Relaxed structures from a DFT study of atomic Cl adsorbed on Rh(211) precovered with 3.7 Cl per nm²

They can include metastable forms and reference structures, such as a clean host or a free molecule. Learned potentials proposed many of the starting structures, and made any amorphous part.

A slab (Cl5Rh72), relaxed in rev-vdW-DF2 with the first 36 atoms held:
77
Lattice="10.4379 0 0 -2.0876 10.227 0 0 0 22.5" pbc="T T F"
Rh 9.394 0.852 6
Rh 7.307 2.557 6
Rh 5.219 4.261 6
Rh 3.131 5.966 6
Rh 1.044 7.67 6
Rh -1.044 9.375 6
Rh 3.479 0 6.778
Rh 1.392 1.704 6.778
Rh -0.696 3.409 6.778
Rh 7.654 5.114 6.778
Rh 5.567 6.818 6.778
Rh 3.479 8.523 6.778
Rh 5.915 0.852 7.556
Rh 3.827 2.557 7.556
Rh 1.74 4.261 7.556
Rh -0.348 5.966 7.556
Rh 8.002 7.67 7.556
Rh 5.915 9.375 7.556
Rh 0 0 8.334
Rh 8.35 1.704 8.334
Rh 6.263 3.409 8.334
Rh 4.175 5.114 8.334
Rh 2.088 6.818 8.334
Rh 0 8.523 8.334
Rh 2.436 0.852 9.112
Rh 0.348 2.557 9.112
Rh 8.698 4.261 9.112
Rh 6.611 5.966 9.112
Rh 4.523 7.67 9.112
Rh 2.436 9.375 9.112
Rh 6.959 0 9.89
Rh 4.871 1.704 9.89
Rh 2.783 3.409 9.89
Rh 0.696 5.114 9.89
Rh -1.392 6.818 9.89
Rh 6.959 8.523 9.89
Rh 9.39 0.84 10.644
Rh 7.295 2.549 10.647
Rh 5.211 4.248 10.643
Rh 3.118 5.954 10.645
Rh 1.038 7.657 10.643
Rh -1.054 9.364 10.649
Rh 1.395 1.678 11.428
Rh 9.727 3.386 11.399
Rh 7.627 5.111 11.427
Rh 5.548 6.8 11.406
Rh 1.381 10.203 11.406
Rh 3.466 8.503 11.464
Rh 5.912 0.858 12.215
Rh 3.825 2.557 12.188
Rh 1.737 4.265 12.213
Rh -0.346 5.967 12.186
Rh 7.999 7.671 12.219
Rh 5.919 9.379 12.189
Rh 8.359 1.715 13.007
Rh 6.266 3.394 13.023
Rh 4.166 5.106 12.982
Rh 2.087 6.814 13.015
Rh -0.012 8.513 12.988
Rh 8.342 10.226 13.022
Rh 2.387 0.826 13.726
Rh 0.348 2.555 13.691
Rh 8.684 4.229 13.687
Rh 6.617 5.923 13.713
Rh 4.486 7.652 13.732
Rh 2.449 9.35 13.723
Rh 6.968 0.062 14.469
Rh 4.938 1.756 14.49
Rh 2.744 3.444 14.463
Rh 0.691 5.082 14.459
Rh -1.389 6.81 14.453
Rh 7.041 8.569 14.493
Cl 5.574 6.748 15.705
Cl 1.342 10.103 15.704
Cl 4.278 3.266 16.206
Cl 6.444 10.135 16.188
Cl -0.173 6.166 16.349

A slab (Cl5Rh72), relaxed in rev-vdW-DF2 with the first 36 atoms held:
77
Lattice="10.4379 0 0 -2.0876 10.227 0 0 0 22.5" pbc="T T F"
Rh 9.394 0.852 6
Rh 7.307 2.557 6
Rh 5.219 4.261 6
Rh 3.131 5.966 6
Rh 1.044 7.67 6
Rh -1.044 9.375 6
Rh 3.479 0 6.778
Rh 1.392 1.704 6.778
Rh -0.696 3.409 6.778
Rh 7.654 5.114 6.778
Rh 5.567 6.818 6.778
Rh 3.479 8.523 6.778
Rh 5.915 0.852 7.556
Rh 3.827 2.557 7.556
Rh 1.74 4.261 7.556
Rh -0.348 5.966 7.556
Rh 8.002 7.67 7.556
Rh 5.915 9.375 7.556
Rh 0 0 8.334
Rh 8.35 1.704 8.334
Rh 6.263 3.409 8.334
Rh 4.175 5.114 8.334
Rh 2.088 6.818 8.334
Rh 0 8.523 8.334
Rh 2.436 0.852 9.112
Rh 0.348 2.557 9.112
Rh 8.698 4.261 9.112
Rh 6.611 5.966 9.112
Rh 4.523 7.67 9.112
Rh 2.436 9.375 9.112
Rh 6.959 0 9.89
Rh 4.871 1.704 9.89
Rh 2.783 3.409 9.89
Rh 0.696 5.114 9.89
Rh -1.392 6.818 9.89
Rh 6.959 8.523 9.89
Rh 9.386 0.839 10.643
Rh 7.293 2.545 10.645
Rh 5.213 4.248 10.643
Rh 3.121 5.955 10.649
Rh 1.04 7.658 10.644
Rh -1.055 9.367 10.647
Rh 1.365 1.702 11.427
Rh 9.723 3.391 11.406
Rh 5.556 6.794 11.406
Rh 3.482 8.496 11.428
Rh 1.377 10.204 11.399
Rh 7.641 5.094 11.464
Rh 5.912 0.856 12.213
Rh 3.829 2.558 12.186
Rh 1.736 4.262 12.219
Rh -0.343 5.97 12.189
Rh 8 7.676 12.215
Rh 5.912 9.375 12.188
Rh 8.341 1.698 12.982
Rh 6.262 3.405 13.015
Rh 4.164 5.104 12.988
Rh 2.08 6.817 13.022
Rh 0.009 8.533 13.007
Rh -2.084 10.213 13.023
Rh 2.421 0.82 13.687
Rh 0.355 2.514 13.713
Rh 8.661 4.243 13.732
Rh 6.624 5.941 13.723
Rh 4.474 7.644 13.726
Rh 2.436 9.373 13.691
Rh 6.919 0.035 14.464
Rh 4.866 1.673 14.459
Rh 2.786 3.401 14.453
Rh 0.779 5.16 14.493
Rh -1.383 6.88 14.469
Rh 7.025 8.574 14.49
Cl 9.749 3.34 15.705
Cl 5.518 6.695 15.704
Cl 0.181 6.726 16.188
Cl 6.366 10.085 16.205
Cl 4.003 2.758 16.349

A slab (Cl5Rh72), relaxed in rev-vdW-DF2 with the first 36 atoms held:
77
Lattice="10.4379 0 0 -2.0876 10.227 0 0 0 22.5" pbc="T T F"
Rh 9.394 0.852 6
Rh 7.307 2.557 6
Rh 5.219 4.261 6
Rh 3.131 5.966 6
Rh 1.044 7.67 6
Rh -1.044 9.375 6
Rh 3.479 0 6.778
Rh 1.392 1.704 6.778
Rh -0.696 3.409 6.778
Rh 7.654 5.114 6.778
Rh 5.567 6.818 6.778
Rh 3.479 8.523 6.778
Rh 5.915 0.852 7.556
Rh 3.827 2.557 7.556
Rh 1.74 4.261 7.556
Rh -0.348 5.966 7.556
Rh 8.002 7.67 7.556
Rh 5.915 9.375 7.556
Rh 0 0 8.334
Rh 8.35 1.704 8.334
Rh 6.263 3.409 8.334
Rh 4.175 5.114 8.334
Rh 2.088 6.818 8.334
Rh 0 8.523 8.334
Rh 2.436 0.852 9.112
Rh 0.348 2.557 9.112
Rh 8.698 4.261 9.112
Rh 6.611 5.966 9.112
Rh 4.523 7.67 9.112
Rh 2.436 9.375 9.112
Rh 6.959 0 9.89
Rh 4.871 1.704 9.89
Rh 2.783 3.409 9.89
Rh 0.696 5.114 9.89
Rh -1.392 6.818 9.89
Rh 6.959 8.523 9.89
Rh 9.384 0.846 10.646
Rh 7.294 2.542 10.642
Rh 5.203 4.246 10.646
Rh 3.125 5.953 10.646
Rh 1.034 7.656 10.648
Rh -1.053 9.361 10.645
Rh 1.376 1.687 11.398
Rh 9.711 3.402 11.431
Rh 7.637 5.099 11.404
Rh 3.475 8.49 11.42
Rh 1.384 10.211 11.391
Rh 5.557 6.794 11.454
Rh 5.922 0.851 12.196
Rh 3.825 2.559 12.21
Rh 1.745 4.263 12.187
Rh -0.344 5.967 12.215
Rh 8.005 7.683 12.2
Rh 5.919 9.389 12.21
Rh 0.005 0.002 13.003
Rh 8.349 1.696 13.014
Rh 6.255 3.398 12.984
Rh 4.172 5.112 13.015
Rh 2.083 6.828 13.016
Rh 0.002 8.522 13.014
Rh 2.427 0.842 13.684
Rh 0.333 2.523 13.687
Rh 8.715 4.225 13.712
Rh 6.584 5.927 13.711
Rh 4.51 7.663 13.725
Rh 2.39 9.365 13.679
Rh 6.946 0.015 14.497
Rh 4.813 1.709 14.452
Rh 2.779 3.367 14.454
Rh 0.713 5.109 14.453
Rh -1.289 6.848 14.494
Rh 6.964 8.574 14.495
Cl 7.692 5.074 15.71
Cl 5.01 8.19 16.012
Cl -1.713 8.527 16.094
Cl 6.272 1.514 16.243
Cl 1.913 4.441 16.352

A slab (Cl5Rh72), relaxed in rev-vdW-DF2 with the first 36 atoms held:
77
Lattice="10.4379 0 0 -2.0876 10.227 0 0 0 22.5" pbc="T T F"
Rh 9.394 0.852 6
Rh 7.307 2.557 6
Rh 5.219 4.261 6
Rh 3.131 5.966 6
Rh 1.044 7.67 6
Rh -1.044 9.375 6
Rh 3.479 0 6.778
Rh 1.392 1.704 6.778
Rh -0.696 3.409 6.778
Rh 7.654 5.114 6.778
Rh 5.567 6.818 6.778
Rh 3.479 8.523 6.778
Rh 5.915 0.852 7.556
Rh 3.827 2.557 7.556
Rh 1.74 4.261 7.556
Rh -0.348 5.966 7.556
Rh 8.002 7.67 7.556
Rh 5.915 9.375 7.556
Rh 0 0 8.334
Rh 8.35 1.704 8.334
Rh 6.263 3.409 8.334
Rh 4.175 5.114 8.334
Rh 2.088 6.818 8.334
Rh 0 8.523 8.334
Rh 2.436 0.852 9.112
Rh 0.348 2.557 9.112
Rh 8.698 4.261 9.112
Rh 6.611 5.966 9.112
Rh 4.523 7.67 9.112
Rh 2.436 9.375 9.112
Rh 6.959 0 9.89
Rh 4.871 1.704 9.89
Rh 2.783 3.409 9.89
Rh 0.696 5.114 9.89
Rh -1.392 6.818 9.89
Rh 6.959 8.523 9.89
Rh 9.382 0.84 10.648
Rh 7.295 2.547 10.645
Rh 5.207 4.243 10.645
Rh 3.118 5.95 10.641
Rh 1.039 7.659 10.646
Rh -1.056 9.363 10.646
Rh 1.376 1.692 11.392
Rh 9.711 3.399 11.421
Rh 5.556 6.797 11.404
Rh 3.479 8.49 11.431
Rh 1.377 10.207 11.399
Rh 7.632 5.098 11.454
Rh 5.916 0.856 12.187
Rh 3.83 2.554 12.211
Rh 1.736 4.268 12.195
Rh -0.336 5.972 12.211
Rh 8.013 7.673 12.2
Rh 5.915 9.378 12.215
Rh 10.435 0.001 13.016
Rh 8.361 1.703 13.016
Rh 6.261 3.404 13.014
Rh 4.165 5.103 12.983
Rh 2.079 6.814 13.016
Rh 0.001 8.525 13.004
Rh 2.428 0.84 13.684
Rh 0.347 2.511 13.679
Rh 8.692 4.247 13.725
Rh 6.576 5.932 13.712
Rh 4.485 7.679 13.712
Rh 2.406 9.352 13.686
Rh 6.955 0.016 14.454
Rh 4.833 1.692 14.454
Rh 2.797 3.352 14.45
Rh 0.712 5.101 14.497
Rh -1.343 6.834 14.498
Rh 6.966 8.627 14.493
Cl 5.51 6.832 15.711
Cl 9.098 4.853 16.012
Cl 8.692 8.549 16.098
Cl 2.306 4.729 16.247
Cl 6.055 1.056 16.352
